Relaxed surfaces of ZrMnGe (P-62m)

Miller indices refer to the conventional cell with roughly a = 6.8 Å, c = 3.8 Å. A slab's termination, or an adsorbate's site, needn't be the most stable one. Unless it was free, the lattice is the bulk crystal's, which may come from another functional.

A (11-21) slab (15 Ge, 15 Mn and 15 Zr atoms, net moment 44 μB), relaxed in r2SCAN with the first 15 atoms held:
45
Lattice="7.8313 0 0 -1.1286 7.7496 0 0 0 26.466" pbc="T T F"
Zr 6.074 3.295 11.102
Zr 2.386 6.486 11.102
Ge 3.916 1.509 11.327
Ge 0.929 4.092 11.327
Ge 0 0 12.6
Mn 5.031 5.817 12.593
Zr 3.088 3.57 13.05
Mn 2.413 0.54 13.241
Mn 0.187 2.466 13.241
Zr 5.372 0.884 13.648
Zr 0.101 5.444 13.648
Ge 5.774 3.657 13.873
Ge 2.787 6.241 13.873
Mn 0.187 0.216 15.139
Ge 1.858 2.148 15.147
Ge 3.04 3.515 7.441
Mn 1.423 1.645 7.644
Zr 6.102 7.055 8.12
Mn 5.407 4.07 8.191
Mn 3.248 5.937 8.191
Zr 4.269 1.223 8.612
Ge 6.92 2.014 8.616
Zr 0.594 4.401 8.612
Ge 0.996 7.138 8.616
Mn 3.172 3.667 10.043
Ge 4.851 5.609 10.117
Zr 1.225 1.417 10.507
Mn 6.194 0.346 10.663
Mn -0.55 6.179 10.663
Zr 4.917 5.685 15.614
Mn 4.266 2.696 15.811
Mn 2.053 4.61 15.811
Zr 7.22 3.017 16.182
Zr 1.945 7.58 16.182
Ge 5.774 0.633 16.386
Ge -0.206 5.805 16.386
Mn 1.971 2.279 17.733
Ge 3.665 4.237 17.828
Zr 0.082 0.094 18.156
Mn 6.094 4.833 18.274
Mn 3.904 6.727 18.274
Zr 4.961 1.903 18.641
Zr 1.169 5.183 18.641
Ge 2.819 0.133 19.026
Ge -0.274 2.809 19.026

A (11-20) slab (12 Ge, 12 Mn and 12 Zr atoms, net moment 35.9 μB), relaxed in r2SCAN with the first 13 atoms held:
36
Lattice="3.8146 0 0 0 11.8464 0 0 0 27.8088" pbc="T T F"
Ge 1.907 1.974 11.77
Ge 0 5.923 11.77
Ge 1.907 9.872 11.77
Zr 0 0 12.374
Zr 0 3.485 13.177
Zr 0 8.362 13.177
Mn 1.907 5.923 13.469
Mn 1.907 1.472 14.34
Mn 1.907 10.374 14.34
Ge 0 0 15.189
Ge 1.907 3.949 15.189
Ge 1.907 7.898 15.189
Zr 0 5.923 15.794
Mn 1.907 1.568 7.616
Mn 1.907 10.279 7.616
Ge 0 0 8.193
Ge 1.907 3.998 8.409
Ge 1.907 7.849 8.409
Zr 0 5.923 8.93
Zr 0 2.44 9.744
Zr 0 9.407 9.744
Mn 1.907 0 10.033
Mn 1.907 4.447 10.96
Mn 1.907 7.399 10.96
Zr 0 2.441 16.603
Zr 0 9.405 16.603
Mn 1.907 0 16.917
Mn 1.907 4.409 17.775
Mn 1.907 7.438 17.775
Ge 0 5.923 18.517
Ge 1.907 1.983 18.692
Ge 1.907 9.864 18.692
Zr 0 0 19.015
Zr 0 3.584 19.896
Zr 0 8.262 19.896
Mn 1.907 5.923 20.298

A (20-21) slab (30 Ge, 30 Mn and 30 Zr atoms, net moment 88.8 μB), relaxed in r2SCAN:
90
Lattice="6.8395 0 0 0 19.3171 0 0 0 26.6966" pbc="T T F"
Mn 1.635 17.759 7.724
Ge 3.381 2.773 8.216
Ge 6.827 12.393 8.208
Zr 4.788 5.162 8.42
Zr 1.358 14.831 8.379
Ge 6.776 0.064 8.511
Ge 3.434 9.65 8.588
Mn 5.908 2.499 8.733
Mn 2.525 12.051 8.713
Mn 6.07 16.94 8.723
Zr 4.022 0.085 8.755
Mn 2.582 7.309 8.776
Zr 0.626 9.705 8.767
Ge 3.533 16.565 8.851
Ge 0.021 6.93 8.957
Zr 4.888 14.157 9.127
Zr 1.441 4.544 9.156
Mn 1.679 1.511 9.754
Mn 5.109 11.174 9.765
Zr 4.844 8.182 10.546
Zr 1.427 17.842 10.574
Ge 3.411 5.75 10.678
Ge 6.839 15.392 10.662
Mn 5.994 0.59 10.953
Ge 0.021 3.013 11.035
Zr 4.015 3.039 11.034
Mn 6.002 5.424 11.033
Mn 2.566 10.253 10.983
Zr 0.603 12.679 11.019
Ge 3.434 12.673 11.014
Mn 2.593 15.092 10.994
Ge 3.417 0.32 11.4
Zr 1.387 7.532 11.439
Ge 6.829 9.971 11.399
Zr 4.813 17.191 11.392
Mn 1.698 4.516 12.204
Mn 5.121 14.171 12.176
Zr 1.404 1.518 12.947
Ge 3.429 8.744 12.945
Zr 4.827 11.177 12.934
Ge 6.829 18.406 12.933
Mn 6 8.428 13.345
Zr 0.611 15.684 13.339
Ge 3.425 15.688 13.328
Mn 2.571 18.086 13.333
Mn 5.99 3.625 13.364
Ge 0.005 6.023 13.369
Zr 4.031 6.026 13.357
Mn 2.581 13.283 13.351
Zr 4.823 0.876 13.75
Ge 3.41 3.305 13.764
Zr 1.407 10.533 13.763
Ge 0.009 12.967 13.752
Mn 1.701 7.54 14.521
Mn 5.118 17.194 14.493
Ge 6.837 2.074 15.297
Zr 1.394 4.519 15.305
Ge 3.409 11.74 15.297
Zr 4.806 14.179 15.258
Mn 2.574 1.804 15.744
Mn 6.012 6.618 15.702
Ge 0.014 9.038 15.682
Zr 4.023 9.032 15.677
Mn 5.985 11.458 15.713
Mn 2.582 16.287 15.664
Zr 0.595 18.672 15.663
Ge 3.44 18.698 15.661
Ge 3.419 6.319 16.035
Ge 6.831 15.96 16.018
Zr 4.847 3.868 16.122
Zr 1.424 13.529 16.151
Mn 5.099 0.883 16.943
Mn 1.69 10.537 16.932
Zr 4.861 17.166 17.541
Zr 1.468 7.553 17.569
Ge 3.441 14.781 17.74
Ge 0.113 5.146 17.846
Zr 0.603 2.308 17.942
Zr 4.046 12.006 17.93
Mn 6.002 14.402 17.921
Mn 2.65 4.771 17.974
Mn 5.945 9.66 17.984
Mn 2.489 19.212 17.963
Ge 0.014 12.06 18.108
Ge 3.356 2.33 18.186
Zr 4.778 6.879 18.318
Zr 1.368 16.548 18.276
Ge 3.407 9.318 18.488
Ge 6.801 18.938 18.48
Mn 5.055 3.952 18.973

A (0001) slab (9 Ge, 9 Mn and 9 Zr atoms, net moment 25.2 μB), relaxed in r2SCAN with the first 9 atoms held:
27
Lattice="6.8395 0 0 -3.4198 5.9232 0 0 0 24.5364" pbc="T T F"
Ge 0 0 11.315
Zr 4.024 0 11.315
Zr 1.408 2.438 11.315
Zr -2.012 3.485 11.315
Mn 1.7 0 13.222
Mn -0.85 1.472 13.222
Ge 3.42 1.974 13.222
Ge 0 3.949 13.222
Mn 2.57 4.451 13.222
Ge 0 0 7.405
Zr 4.058 0 7.648
Zr 1.391 2.409 7.648
Zr -2.029 3.514 7.648
Mn 1.693 0 9.373
Mn -0.847 1.466 9.373
Ge 3.42 1.974 9.423
Ge 0 3.949 9.423
Mn 2.573 4.457 9.373
Ge 0 0 15.149
Zr 4.043 0 15.119
Zr 1.398 2.422 15.119
Zr -2.021 3.501 15.119
Mn 1.799 0 16.97
Mn -0.9 1.558 16.97
Ge 3.42 1.974 17.04
Ge 0 3.949 17.04
Mn 2.52 4.365 16.97
